Relaxed point defects in Zr2ON2 (C2/m)

Each is one defect in a periodic cell, named by the atoms that it adds and removes. Nearby atoms may have rearranged, and its site needn't be the most stable one. Unless it was free, the lattice is the bulk crystal's, which may come from another functional.

Fe in place of one Zr atom (FeN30O15Zr29, charge -2, atomic moments summing to 3.8 μB), loosely relaxed in r2SCAN:
75
Lattice="5.3533 1.648 8.1047 1.4863 6.5921 -8.0982 -6.8396 8.2401 -0.0065" pbc="T T T"
Zr -2.912 11.541 -7.061
Zr 0.764 8.252 -6.556
N -4.052 13.19 -5.777
N 0.489 6.585 -5.328
N 0.484 9.895 -5.334
O -1.959 8.228 -5.024
O -1.99 11.543 -5.017
Zr 2.534 6.605 -4.264
Zr -4.288 11.522 -4.271
Zr -1.08 9.898 -3.859
Zr -1.01 13.198 -3.869
Zr -1.082 6.588 -3.846
O 3.456 8.25 -3.088
O -3.375 9.891 -3.107
O -3.513 13.186 -3.042
N 0.992 3.255 -2.804
N 0.971 6.664 -2.779
N 0.972 9.847 -2.775
N -1.272 4.914 -2.36
N -1.287 11.566 -2.355
N -1.34 8.245 -2.31
N -1.299 14.822 -2.304
Zr 0.773 4.975 -1.619
Zr 0.748 11.521 -1.595
Zr -6.115 9.89 -1.542
Zr 0.61 8.248 -1.438
Zr 4.383 8.236 -1.064
Zr -2.494 13.187 -1.101
Zr -2.396 6.605 -1.014
Zr -2.407 9.877 -1.019
N 2.4 4.942 -0.275
N -4.375 6.648 -0.27
N 2.387 8.235 -0.27
N -4.379 9.839 -0.271
N 2.406 11.535 -0.286
O -0.053 6.381 -0.15
O -0.039 10.097 -0.13
O 0.074 3.199 0.011
O 6.734 8.246 -0.048
O 0.1 13.274 0.019
N -2.426 4.911 0.27
N 4.413 6.579 0.28
N 4.409 9.895 0.274
N -2.422 11.57 0.272
N -2.272 8.244 0.372
Zr 2.449 3.293 1.057
Zr 2.467 6.589 1.077
Zr -4.237 8.239 1.107
Zr 2.454 9.887 1.074
Zr -0.696 5.003 1.52
Zr 6.134 6.571 1.546
Zr -0.71 11.45 1.541
Fe -0.715 8.237 1.684
N 1.29 1.648 2.327
N 1.307 4.944 2.313
N 1.243 8.244 2.321
N 1.305 11.52 2.307
N -0.998 6.535 2.787
N -1.012 9.923 2.811
N -0.99 13.175 2.752
O 3.368 3.298 3.088
O 3.386 6.596 3.077
O -3.489 8.235 3.149
Zr 1.05 3.294 3.845
Zr 1.036 6.613 3.823
Zr 1.039 9.876 3.847
Zr 4.311 4.925 4.244
Zr -2.529 9.88 4.255
O 1.904 4.937 5.03
O 1.982 8.234 5
N -0.483 6.64 5.315
N -0.481 9.885 5.344
N 4.059 3.307 5.773
Zr -0.765 8.247 6.57
Zr 2.866 4.94 7.013

Fe in place of one Zr atom (FeN30O15Zr29, atomic moments summing to 3.7 μB), loosely relaxed in r2SCAN:
75
Lattice="5.3533 1.648 8.1047 1.4863 6.5921 -8.0982 -6.8396 8.2401 -0.0065" pbc="T T T"
Zr -2.889 11.591 -7.002
Zr 0.787 8.25 -6.563
N -4.089 13.128 -5.749
N 0.5 6.593 -5.365
N 0.467 9.899 -5.337
O -1.96 8.241 -4.986
O -1.953 11.537 -5.011
Zr 2.637 6.602 -4.393
Zr -4.3 11.544 -4.253
Zr -1.035 6.588 -3.88
Zr -1.056 9.896 -3.857
Zr -1.072 13.196 -3.86
O 3.479 8.255 -3.073
O -3.392 9.885 -3.061
O -3.385 13.172 -3.084
N 0.99 3.283 -2.767
N 1.031 6.598 -2.834
N 0.986 9.905 -2.782
N -1.275 4.96 -2.323
N -1.279 8.231 -2.297
N -1.294 11.528 -2.318
N -1.288 14.822 -2.332
Zr 0.755 4.966 -1.595
Zr 0.768 8.227 -1.585
Zr 0.717 11.552 -1.55
Zr -6.145 9.88 -1.541
Zr -2.442 6.571 -1.125
Zr -2.448 9.907 -1.107
Zr -2.497 13.174 -1.086
Zr 4.416 8.24 -1.041
N 2.393 4.911 -0.254
N -4.41 6.713 -0.227
N 2.416 8.244 -0.247
N -4.416 9.757 -0.221
N 2.393 11.57 -0.25
O 6.622 8.237 -0.113
O 0.043 3.266 0.019
O -0.011 6.612 -0.023
O -0.029 9.872 0.004
O 0.028 13.2 0.011
N -2.421 4.968 0.262
N 4.41 6.554 0.278
N -2.427 8.234 0.276
N 4.41 9.926 0.285
N -2.426 11.513 0.262
Fe -4.106 8.23 0.884
Zr 2.457 3.243 1.1
Zr 2.482 6.572 1.072
Zr 2.478 9.91 1.073
Zr -0.705 4.945 1.54
Zr 6.131 6.583 1.543
Zr -0.647 8.243 1.564
Zr -0.729 11.534 1.559
N 1.295 4.945 2.345
N 1.286 11.537 2.348
N 1.263 1.716 2.369
N 1.302 8.246 2.353
N -0.982 6.592 2.771
N -0.988 9.877 2.776
N -1.013 13.179 2.776
O 3.412 3.297 3.079
O 3.398 6.6 3.1
O -3.442 8.237 3.091
Zr 1.063 3.295 3.86
Zr 1.069 6.591 3.855
Zr 1.068 9.899 3.858
Zr -2.574 9.88 4.24
Zr 4.289 4.94 4.263
O 1.962 4.96 5.03
O 1.953 8.235 5.04
N -0.492 6.607 5.33
N -0.497 9.895 5.321
N 4.063 3.314 5.774
Zr -0.785 8.266 6.556
Zr 2.86 4.953 7.037

Fe in place of one Zr atom (FeN30O15Zr29, charge +2, atomic moments summing to 2.1 μB), loosely relaxed in r2SCAN:
75
Lattice="5.3533 1.648 8.1047 1.4863 6.5921 -8.0982 -6.8396 8.2401 -0.0065" pbc="T T T"
Zr -2.906 11.641 -6.97
Zr 0.825 8.215 -6.638
N -4.132 13.039 -5.655
N 0.566 6.588 -5.395
N 0.535 9.823 -5.352
O -1.95 8.206 -4.983
O -1.912 11.482 -5.042
Zr 2.595 6.506 -4.335
Zr -4.333 11.472 -4.239
Zr -0.968 6.584 -3.969
Zr -1.029 9.867 -3.867
Zr -1.081 13.159 -3.892
O 3.431 8.247 -3.08
O -3.396 13.147 -3.089
O -3.375 9.853 -3.027
N 0.963 3.287 -2.778
N 1.021 6.57 -2.832
N 0.992 9.903 -2.8
N -1.294 4.957 -2.374
N -1.278 14.829 -2.352
N -1.265 8.214 -2.327
N -1.288 11.517 -2.324
Zr 0.718 4.941 -1.587
Zr 0.778 8.213 -1.604
Zr -6.134 9.879 -1.561
Zr 0.746 11.55 -1.602
Zr -2.293 6.525 -1.259
Zr -2.413 9.88 -1.094
Zr -2.556 13.183 -1.134
Zr 4.395 8.253 -1.048
N 2.371 4.969 -0.28
O 6.661 8.245 -0.16
N 2.39 8.253 -0.223
N -4.409 9.834 -0.222
N 2.353 11.53 -0.222
O -0.141 6.616 -0.101
O -0.246 9.772 -0.052
O -0.008 3.301 -0.017
O 0.365 13.442 0.057
N -2.469 4.96 0.194
N 4.439 6.551 0.242
N -2.385 11.58 0.225
N 4.426 9.915 0.29
N -3.753 7.141 0.424
N -2.667 7.967 0.378
Zr 2.506 3.344 1.07
Zr 2.522 6.595 1.086
Zr 2.514 9.91 1.112
Fe -4.23 8.78 1.296
Zr -0.756 4.893 1.519
Zr 6.151 6.524 1.542
Zr -0.662 8.196 1.516
Zr -0.726 11.452 1.571
N 1.383 1.645 2.237
N 1.277 4.954 2.305
N 1.266 8.217 2.376
N 1.284 11.492 2.357
N -1.024 6.561 2.736
N -1.048 9.832 2.742
N -1.042 13.113 2.751
O 3.364 3.315 3.093
O 3.435 6.614 3.074
O -3.532 8.254 3.132
Zr 1.013 6.571 3.835
Zr 1.088 3.292 3.851
Zr 1.066 9.86 3.878
Zr -2.6 9.904 4.225
Zr 4.287 4.931 4.252
O 1.898 4.949 5.019
O 1.847 8.217 5.135
N -0.537 6.611 5.302
N -0.514 9.916 5.289
N 4.042 3.307 5.766
Zr -0.882 8.291 6.507
Zr 2.819 4.937 7.029

Fe in place of one Zr atom (FeN30O15Zr29, charge -4, atomic moments summing to 3.8 μB), loosely relaxed in r2SCAN:
75
Lattice="5.3533 1.648 8.1047 1.4863 6.5921 -8.0982 -6.8396 8.2401 -0.0065" pbc="T T T"
Zr -2.913 11.535 -7.059
Zr 0.776 8.256 -6.564
N -4.052 13.189 -5.798
N 0.488 6.588 -5.332
N 0.488 9.899 -5.335
O -2.004 8.225 -5.023
O -2.002 11.533 -5.008
Zr 2.54 6.617 -4.27
Zr -4.275 11.515 -4.277
Zr -1.062 9.872 -3.855
Zr -1.021 13.17 -3.867
Zr -1.085 6.615 -3.846
O 3.471 8.25 -3.104
O -3.374 9.885 -3.124
O -3.469 13.182 -3.073
N 0.994 3.26 -2.806
N 0.984 6.645 -2.781
N 0.983 9.838 -2.772
N -1.298 4.902 -2.306
N -1.36 8.237 -2.25
N -1.302 11.569 -2.294
N -1.298 14.828 -2.289
Zr 0.757 4.969 -1.61
Zr 0.736 11.515 -1.587
Zr -6.112 9.889 -1.542
Zr 0.62 8.239 -1.433
Zr 4.384 8.24 -1.051
Zr -2.484 13.181 -1.089
Zr -2.361 6.6 -1.038
Zr -2.372 9.873 -1.04
N 2.407 4.94 -0.31
N -4.362 6.65 -0.292
N 2.397 8.233 -0.32
N -4.367 9.837 -0.298
N 2.41 11.541 -0.318
O -0.047 6.384 -0.147
O 6.725 8.25 -0.052
O -0.028 10.08 -0.116
O 0.07 3.204 0.005
O 0.084 13.275 0.014
N -2.431 4.903 0.317
N 4.403 6.581 0.302
N 4.398 9.894 0.299
N -2.43 11.574 0.312
N -2.263 8.25 0.432
Zr 2.439 3.295 1.06
Zr 2.437 6.6 1.097
Zr -4.22 8.24 1.1
Zr 2.426 9.88 1.087
Zr -0.709 5.02 1.528
Zr -0.717 11.441 1.547
Zr 6.131 6.57 1.552
Fe -0.701 8.256 1.669
N 1.252 8.247 2.246
N 1.299 1.642 2.291
N 1.311 4.948 2.263
N 1.306 11.532 2.273
N -0.998 6.578 2.777
N -1.012 9.913 2.821
N -0.999 13.169 2.753
O 3.359 3.305 3.098
O 3.366 6.595 3.086
O -3.493 8.232 3.161
Zr 1.038 3.316 3.843
Zr 1.024 6.618 3.824
Zr 1.043 9.858 3.844
Zr 4.292 4.943 4.247
Zr -2.539 9.877 4.258
O 1.927 4.948 5.008
O 1.997 8.236 4.982
N -0.484 6.635 5.321
N -0.477 9.883 5.352
N 4.056 3.304 5.792
Zr -0.769 8.242 6.582
Zr 2.877 4.952 7.014

Fe in place of one Zr atom (FeN30O15Zr29, charge -3, atomic moments summing to 3.1 μB), loosely relaxed in r2SCAN:
75
Lattice="5.3533 1.648 8.1047 1.4863 6.5921 -8.0982 -6.8396 8.2401 -0.0065" pbc="T T T"
Zr -2.911 11.537 -7.064
Zr 0.772 8.251 -6.556
N -4.051 13.187 -5.786
N 0.494 6.583 -5.331
N 0.496 9.899 -5.334
O -1.996 8.224 -5.032
O -1.999 11.544 -5.017
Zr 2.536 6.604 -4.27
Zr -4.283 11.515 -4.275
Zr -1.075 9.873 -3.859
Zr -1.019 13.179 -3.864
Zr -1.086 6.616 -3.845
O 3.461 8.25 -3.096
O -3.369 9.89 -3.119
O -3.501 13.183 -3.053
N 0.994 3.258 -2.804
N 0.983 6.659 -2.779
N 0.982 9.847 -2.772
N -1.284 4.901 -2.339
N -1.354 8.237 -2.27
N -1.301 11.579 -2.322
N -1.3 14.825 -2.299
Zr 0.766 4.974 -1.619
Zr 0.737 11.519 -1.591
Zr -6.112 9.891 -1.544
Zr 0.618 8.243 -1.441
Zr 4.382 8.24 -1.058
Zr -2.492 13.181 -1.096
Zr -2.373 6.613 -1.028
Zr -2.38 9.869 -1.038
N 2.4 4.943 -0.285
N -4.37 6.649 -0.282
N 2.391 8.234 -0.289
N -4.374 9.839 -0.286
N 2.403 11.536 -0.304
O -0.053 6.381 -0.152
O 6.73 8.25 -0.05
O -0.043 10.088 -0.126
O 0.078 3.2 0.011
O 0.095 13.276 0.015
N -2.426 4.906 0.291
N 4.412 6.583 0.285
N 4.405 9.896 0.286
N -2.424 11.575 0.293
N -2.269 8.243 0.409
Zr 2.452 3.291 1.05
Zr 2.461 6.595 1.08
Zr -4.225 8.24 1.097
Zr 2.439 9.886 1.082
Zr -0.697 5.008 1.524
Zr 6.133 6.57 1.549
Zr -0.718 11.446 1.548
Fe -0.716 8.24 1.683
N 1.296 1.645 2.315
N 1.311 4.947 2.297
N 1.246 8.242 2.291
N 1.305 11.528 2.287
N -0.993 6.543 2.79
N -1.013 9.925 2.823
N -0.995 13.175 2.752
O 3.364 3.299 3.091
O 3.378 6.594 3.076
O -3.491 8.233 3.157
Zr 1.046 3.302 3.843
Zr 1.034 6.619 3.822
Zr 1.04 9.875 3.847
Zr 4.303 4.935 4.248
Zr -2.534 9.88 4.264
O 1.912 4.942 5.019
O 1.986 8.237 4.987
N -0.483 6.634 5.318
N -0.48 9.884 5.35
N 4.056 3.308 5.779
Zr -0.767 8.246 6.573
Zr 2.865 4.947 7.019

Fe in place of one Zr atom (FeN30O15Zr29, charge -1, atomic moments summing to 4.6 μB), loosely relaxed in r2SCAN:
75
Lattice="5.3533 1.648 8.1047 1.4863 6.5921 -8.0982 -6.8396 8.2401 -0.0065" pbc="T T T"
Zr -2.915 11.547 -7.063
Zr 0.766 8.251 -6.56
N -4.051 13.192 -5.779
N 0.488 6.584 -5.335
N 0.478 9.902 -5.341
O -1.976 8.219 -5.023
O -1.982 11.543 -5.022
Zr 2.541 6.603 -4.272
Zr -4.286 11.523 -4.268
Zr -1.084 6.583 -3.86
Zr -1.09 9.897 -3.867
Zr -1.048 13.191 -3.845
O 3.466 8.251 -3.087
O -3.374 9.885 -3.107
O -3.475 13.185 -3.056
N 0.992 3.262 -2.8
N 0.979 6.644 -2.791
N 0.973 9.857 -2.79
N -1.278 4.919 -2.358
N -1.329 8.239 -2.311
N -1.289 11.558 -2.35
N -1.29 14.824 -2.31
Zr 0.759 4.971 -1.605
Zr 0.744 11.518 -1.587
Zr 0.652 8.244 -1.498
Zr -6.109 9.891 -1.541
Zr -2.497 13.187 -1.088
Zr -2.367 6.6 -1.007
Zr 4.383 8.237 -1.048
Zr -2.382 9.88 -1.016
N 2.399 4.938 -0.273
N -4.356 6.657 -0.273
N 2.388 8.237 -0.274
N -4.363 9.834 -0.272
N 2.408 11.539 -0.284
O -0.048 6.413 -0.14
O -0.032 10.069 -0.125
O 0.072 3.221 0.016
O 6.738 8.244 -0.05
O 0.105 13.259 0.026
N -2.422 4.91 0.271
N 4.409 6.578 0.283
N 4.404 9.897 0.276
N -2.417 11.57 0.275
N -2.235 8.244 0.399
Zr 2.448 3.287 1.056
Zr 2.453 6.59 1.071
Zr -4.232 8.242 1.112
Zr 2.442 9.891 1.066
Zr -0.711 4.998 1.525
Zr 6.135 6.571 1.543
Zr -0.719 11.459 1.543
Fe -0.754 8.24 1.774
N 1.291 1.649 2.325
N 1.288 4.95 2.322
N 1.206 8.242 2.28
N 1.289 11.517 2.317
N -1.015 6.602 2.769
N -1.02 9.858 2.79
N -0.992 13.166 2.753
O 3.379 3.296 3.082
O 3.37 6.602 3.077
O -3.484 8.237 3.151
Zr 1.054 3.295 3.839
Zr 1.049 6.612 3.836
Zr 1.059 9.876 3.858
Zr 4.304 4.927 4.245
Zr -2.561 9.888 4.271
O 1.906 4.942 5.025
O 1.977 8.235 4.982
N -0.494 6.631 5.307
N -0.488 9.891 5.332
N 4.064 3.307 5.772
Zr -0.754 8.248 6.567
Zr 2.866 4.94 7.013

Fe in place of one Zr atom (FeN30O15Zr29, charge +1, atomic moments summing to 2.8 μB), loosely relaxed in r2SCAN:
75
Lattice="5.3533 1.648 8.1047 1.4863 6.5921 -8.0982 -6.8396 8.2401 -0.0065" pbc="T T T"
Zr -2.9 11.595 -6.981
Zr 0.789 8.239 -6.576
N -4.068 13.123 -5.766
N 0.521 6.588 -5.364
N 0.491 9.887 -5.341
O -1.944 8.24 -4.986
O -1.942 11.525 -5.019
Zr 2.639 6.591 -4.386
Zr -4.294 11.532 -4.237
Zr -1.023 6.591 -3.889
Zr -1.041 9.889 -3.869
Zr -1.07 13.193 -3.864
O 3.462 8.257 -3.078
O -3.393 13.164 -3.086
O -3.382 9.882 -3.049
N 0.99 3.276 -2.764
N 1.036 6.594 -2.835
N 0.992 9.908 -2.786
N -1.273 4.965 -2.321
N -1.269 8.232 -2.29
N -1.292 11.524 -2.315
N -1.299 14.821 -2.32
Zr 0.757 4.965 -1.595
Zr 0.782 8.227 -1.591
Zr -6.191 9.877 -1.554
Zr 0.721 11.551 -1.552
Zr -2.391 6.589 -1.123
Zr -2.391 9.9 -1.109
Zr -2.514 13.17 -1.092
Zr 4.411 8.24 -1.041
N 2.386 4.917 -0.25
N -4.414 6.822 -0.221
N 2.41 8.248 -0.233
N -4.416 9.664 -0.234
N 2.384 11.572 -0.239
O 6.602 8.246 -0.12
O 0.079 3.25 0.025
O -0.064 6.614 -0.043
O -0.084 9.873 -0.021
O 0.069 13.221 0.027
N -2.444 4.984 0.256
N 4.412 6.548 0.278
N -2.443 8.241 0.325
N 4.412 9.938 0.278
N -2.45 11.504 0.257
Fe -4.131 8.25 0.842
Zr 2.443 3.249 1.114
Zr 2.496 6.575 1.084
Zr 2.493 9.914 1.09
Zr -0.707 4.942 1.537
Zr 6.13 6.576 1.54
Zr -0.633 8.243 1.567
Zr -0.732 11.53 1.556
N 1.298 1.692 2.327
N 1.3 4.944 2.333
N 1.307 8.249 2.368
N 1.289 11.538 2.351
N -0.974 6.586 2.772
N -0.989 9.88 2.771
N -1.006 13.178 2.779
O 3.406 3.304 3.073
O 3.409 6.601 3.104
O -3.439 8.229 3.134
Zr 1.069 3.296 3.864
Zr 1.068 6.595 3.864
Zr 1.066 9.896 3.876
Zr -2.58 9.877 4.226
Zr 4.288 4.945 4.258
O 1.949 4.958 5.026
O 1.954 8.236 5.063
N -0.493 6.615 5.335
N -0.516 9.894 5.313
N 4.048 3.315 5.765
Zr -0.825 8.267 6.547
Zr 2.84 4.966 7.031

Fe in place of one Zr atom (FeN30O15Zr29, charge +4, atomic moments summing to 3.7 μB), loosely relaxed in r2SCAN:
75
Lattice="5.3533 1.648 8.1047 1.4863 6.5921 -8.0982 -6.8396 8.2401 -0.0065" pbc="T T T"
Zr -2.832 11.473 -6.976
Zr 0.492 8.239 -6.524
N -3.912 13.149 -5.859
N 0.689 6.56 -5.326
O -1.503 8.236 -5.259
N 0.674 9.919 -5.332
O -1.864 11.469 -5.021
Zr 2.632 6.505 -4.226
Zr -4.265 11.457 -4.178
Zr -0.942 6.582 -3.876
Zr -0.922 9.878 -3.929
Zr -1.045 13.174 -3.858
O 3.438 8.253 -3.218
O -3.399 13.122 -3.115
O -3.459 9.85 -2.979
N 0.982 3.263 -2.757
N 1.045 6.568 -2.788
N 1.023 9.901 -2.778
N -1.283 4.954 -2.353
N -1.249 8.233 -2.391
N -1.334 14.825 -2.361
N -1.273 11.509 -2.346
Zr 0.728 4.936 -1.565
Zr 0.773 8.222 -1.571
Zr 0.737 11.583 -1.589
Zr 0.494 1.645 -1.518
Zr -2.463 6.618 -1.132
Zr 4.404 8.215 -1.078
Zr -2.188 9.898 -1.148
Zr -2.445 13.18 -1.062
N 2.425 5.044 -0.296
N 2.431 8.278 -0.271
N 2.357 11.543 -0.259
N -4.45 6.621 -0.225
O 6.587 8.28 -0.131
O -0.177 9.854 -0.112
O -0.127 13.138 -0.06
O -0.092 6.656 -0.04
O 0.248 3.247 0.071
N -2.393 4.936 0.231
N 4.417 9.963 0.169
N -2.552 11.438 0.219
N 4.459 6.602 0.298
N -2.582 8.289 0.265
Zr 2.381 3.491 1.078
Zr 2.523 6.659 1.09
N -4.999 9.495 1.116
Zr 2.49 9.905 1.089
Fe -4.063 7.694 1.228
Zr -0.685 5.003 1.515
Zr 6.207 6.595 1.498
Zr -0.723 8.261 1.511
Zr -0.757 11.559 1.518
N 1.39 1.68 2.209
N 1.346 5.05 2.3
N 1.293 8.332 2.333
N 1.302 11.488 2.358
N -0.984 6.623 2.744
N -1.033 9.906 2.747
N -0.936 13.204 2.757
O 3.356 3.339 3.073
O 3.453 6.651 3.09
O -3.464 8.203 3.069
Zr 1.062 6.679 3.829
Zr 1.106 3.397 3.912
Zr 0.951 9.912 3.898
Zr 4.326 4.984 4.199
Zr -2.581 9.894 4.186
O 1.869 5.014 5.005
O 1.916 8.303 5.032
N -0.515 6.646 5.294
N -0.579 9.926 5.337
N 4.028 3.341 5.724
Zr -0.819 8.271 6.537
Zr 2.782 5.001 6.952

Fe in place of one Zr atom (FeN30O15Zr29, charge +3, atomic moments summing to 3 μB), loosely relaxed in r2SCAN:
75
Lattice="5.3533 1.648 8.1047 1.4863 6.5921 -8.0982 -6.8396 8.2401 -0.0065" pbc="T T T"
Zr -2.832 11.5 -6.997
Zr 0.526 8.261 -6.496
N -3.928 13.168 -5.861
N 0.649 6.553 -5.327
N 0.616 9.957 -5.327
O -1.543 8.238 -5.234
O -1.908 11.491 -5.011
Zr 2.616 6.536 -4.258
Zr -4.25 11.474 -4.202
Zr -0.961 6.572 -3.862
Zr -0.962 9.887 -3.921
Zr -1.053 13.183 -3.857
O 3.437 8.263 -3.169
O -3.402 13.143 -3.114
O -3.399 9.845 -3.025
N 1.007 3.244 -2.754
N 1.047 6.568 -2.796
N 1.01 9.899 -2.787
N -1.268 4.937 -2.353
N -1.24 8.223 -2.382
N -1.328 14.827 -2.359
N -1.269 11.527 -2.345
Zr 0.751 4.927 -1.576
Zr 0.786 8.222 -1.58
Zr 0.745 11.584 -1.601
Zr 0.499 1.64 -1.499
Zr -2.482 6.616 -1.123
Zr 4.411 8.212 -1.076
Zr -2.178 9.884 -1.138
Zr -2.452 13.168 -1.062
N 2.424 5.014 -0.29
N 2.435 8.28 -0.266
N 2.364 11.542 -0.261
N -4.455 6.604 -0.246
O 6.584 8.247 -0.147
O -0.174 9.851 -0.122
O -0.126 13.129 -0.061
O -0.038 6.647 -0.021
O 0.24 3.24 0.067
N -2.388 4.937 0.228
N -2.566 8.277 0.24
N 4.436 9.96 0.182
N -2.543 11.425 0.222
N 4.445 6.588 0.295
Zr 2.38 3.439 1.098
Zr 2.506 6.641 1.077
Zr 2.505 9.905 1.09
Fe -4.101 7.775 1.226
N -4.938 9.482 1.189
Zr -0.677 5.012 1.51
Zr 6.199 6.609 1.488
Zr -0.725 8.261 1.503
Zr -0.755 11.565 1.516
N 1.303 1.733 2.239
N 1.339 5.037 2.307
N 1.289 8.325 2.329
N 1.294 11.491 2.347
N -0.997 6.628 2.736
N -1.033 9.904 2.746
N -0.93 13.21 2.754
O 3.373 3.344 3.079
O 3.432 6.636 3.092
O -3.479 8.222 3.088
Zr 1.07 6.664 3.822
Zr 1.094 3.377 3.889
Zr 0.963 9.912 3.881
Zr 4.335 4.981 4.2
Zr -2.583 9.895 4.188
O 1.871 4.996 5.01
O 1.938 8.296 5.011
N -0.508 6.645 5.284
N -0.554 9.933 5.337
N 4.043 3.341 5.728
Zr -0.803 8.276 6.532
Zr 2.793 4.989 6.953

Ga in place of one Zr atom (GaN30O15Zr29, charge +1), loosely relaxed in r2SCAN:
75
Lattice="5.3533 1.648 8.1047 1.4863 6.5921 -8.0982 -6.8396 8.2401 -0.0065" pbc="T T T"
Zr -2.816 11.582 -7.026
Zr 0.787 8.239 -6.579
N -4.023 13.177 -5.762
N 0.47 6.594 -5.338
N 0.489 9.825 -5.317
O -1.419 11.721 -5.219
O -2.214 8.043 -5.091
Zr 2.557 6.585 -4.231
Zr -4.379 11.571 -4.241
Zr -1.101 6.578 -3.9
Zr -1.019 9.914 -3.826
Zr -0.987 13.265 -3.813
O 3.44 8.206 -3.061
O -3.421 9.918 -3.119
O -3.344 13.165 -3.118
N 0.947 3.278 -2.789
N 0.996 6.588 -2.78
N 0.965 9.868 -2.763
N -1.333 4.938 -2.399
N -1.32 8.245 -2.377
N -1.298 11.525 -2.372
N -1.269 14.835 -2.305
Zr 0.67 4.955 -1.536
Zr 0.671 8.192 -1.518
Zr -6.141 9.893 -1.548
Zr 0.708 11.509 -1.532
Zr -2.51 9.897 -1.093
Zr -2.468 13.181 -1.063
Zr -2.379 6.603 -1.046
Zr 4.331 8.211 -1.038
N 2.398 4.891 -0.287
N -4.363 6.635 -0.259
N -4.427 9.86 -0.267
N 2.441 11.602 -0.299
O -0.055 6.444 -0.152
N 2.343 8.223 -0.198
O -0.088 3.251 -0.034
O 6.806 8.204 -0.002
O 0.122 9.983 0.044
O -0.005 13.224 -0.021
N -2.366 4.945 0.228
N 4.376 6.569 0.297
N -2.3 8.283 0.327
N 4.389 9.873 0.278
N -2.389 11.516 0.263
Zr 2.428 9.963 0.982
Zr 2.485 3.274 1.094
Zr 2.357 6.51 1.072
Zr -4.305 8.245 1.116
Zr 6.127 6.623 1.517
Ga -0.909 8.568 1.532
Zr -0.675 11.593 1.538
Zr -0.814 5.018 1.628
N 1.307 1.609 2.329
N 1.244 4.854 2.32
N 1.354 11.653 2.342
N 0.761 7.801 2.36
N -0.592 6.946 2.657
N -0.95 9.985 2.803
N -1.018 13.225 2.756
O 3.384 3.282 3.09
O 3.288 6.605 3.075
O -3.377 8.255 3.098
Zr 1.046 3.248 3.833
Zr 1.026 9.904 3.885
Zr 1.16 6.524 4.004
Zr 4.276 4.923 4.241
Zr -2.529 9.908 4.274
O 1.969 4.849 5.038
O 1.909 8.247 5.026
N -0.522 6.571 5.319
N -0.482 9.888 5.354
N 4.061 3.276 5.777
Zr -0.729 8.235 6.577
Zr 2.937 4.927 7.039

Ga in place of one Zr atom (GaN30O15Zr29, charge +3), loosely relaxed in r2SCAN:
75
Lattice="5.3533 1.648 8.1047 1.4863 6.5921 -8.0982 -6.8396 8.2401 -0.0065" pbc="T T T"
Zr -2.795 11.58 -7.039
Zr 0.782 8.2 -6.582
N -3.982 13.184 -5.733
N 0.492 6.557 -5.329
N 0.523 9.798 -5.324
O -1.267 11.764 -5.243
O -2.12 8.13 -5.051
Zr -4.413 11.574 -4.252
Zr 2.465 6.586 -4.197
Zr -1.051 6.593 -3.878
Zr -1.012 9.871 -3.849
Zr -1.209 13.193 -3.725
O 3.442 8.17 -3.064
O -3.485 9.948 -3.093
O -3.335 13.184 -3.098
N 0.93 3.309 -2.773
N 0.928 9.783 -2.777
N 0.943 6.603 -2.731
N -1.415 4.91 -2.423
N -1.369 8.251 -2.365
N -1.306 11.495 -2.354
N -1.293 14.852 -2.264
Zr 0.804 11.474 -1.648
Zr 0.633 4.959 -1.479
Zr -6.127 9.89 -1.536
Zr 0.556 8.204 -1.4
Zr -2.525 9.922 -1.096
Zr -2.391 6.601 -1.04
Zr 4.25 8.205 -1.048
Zr -2.453 13.175 -0.983
N -4.407 6.567 -0.331
N -4.456 9.945 -0.263
N 2.451 11.604 -0.295
N 2.387 4.903 -0.246
O -0.187 6.448 -0.186
N 2.287 8.185 -0.117
O 0.163 10.095 -0.059
O -0.033 13.242 -0.102
O -0.139 3.315 0.015
O -6.69 8.24 0.071
N -2.364 4.95 0.249
N 4.409 6.593 0.315
N -2.437 8.287 0.268
N 4.384 9.83 0.291
N -2.391 11.511 0.317
Zr -4.499 8.232 0.996
Zr 2.419 9.976 1.013
Zr 2.505 3.273 1.137
Zr 2.47 6.491 1.122
Zr -0.581 11.538 1.45
Zr 6.188 6.594 1.484
Zr -0.817 4.967 1.653
Ga -1.561 8.61 1.842
N -0.186 7.285 2.204
N 1.411 11.669 2.347
N 1.316 1.574 2.358
N 1.237 4.915 2.418
N 0.939 7.843 2.357
N -0.962 13.199 2.718
N -0.918 10.048 2.838
O -3.135 8.227 2.982
O 3.38 6.562 3.091
O 3.366 3.291 3.151
Zr 1.021 3.202 3.845
Zr 1.056 9.974 3.92
Zr 1.411 6.415 4.122
Zr 4.382 4.907 4.223
Zr -2.537 9.931 4.351
O 1.871 8.274 4.941
N -0.584 6.569 5.015
O 1.812 4.757 5.175
N -0.503 9.901 5.362
N 4.059 3.279 5.812
Zr -0.714 8.162 6.449
Zr 2.97 4.91 7.084
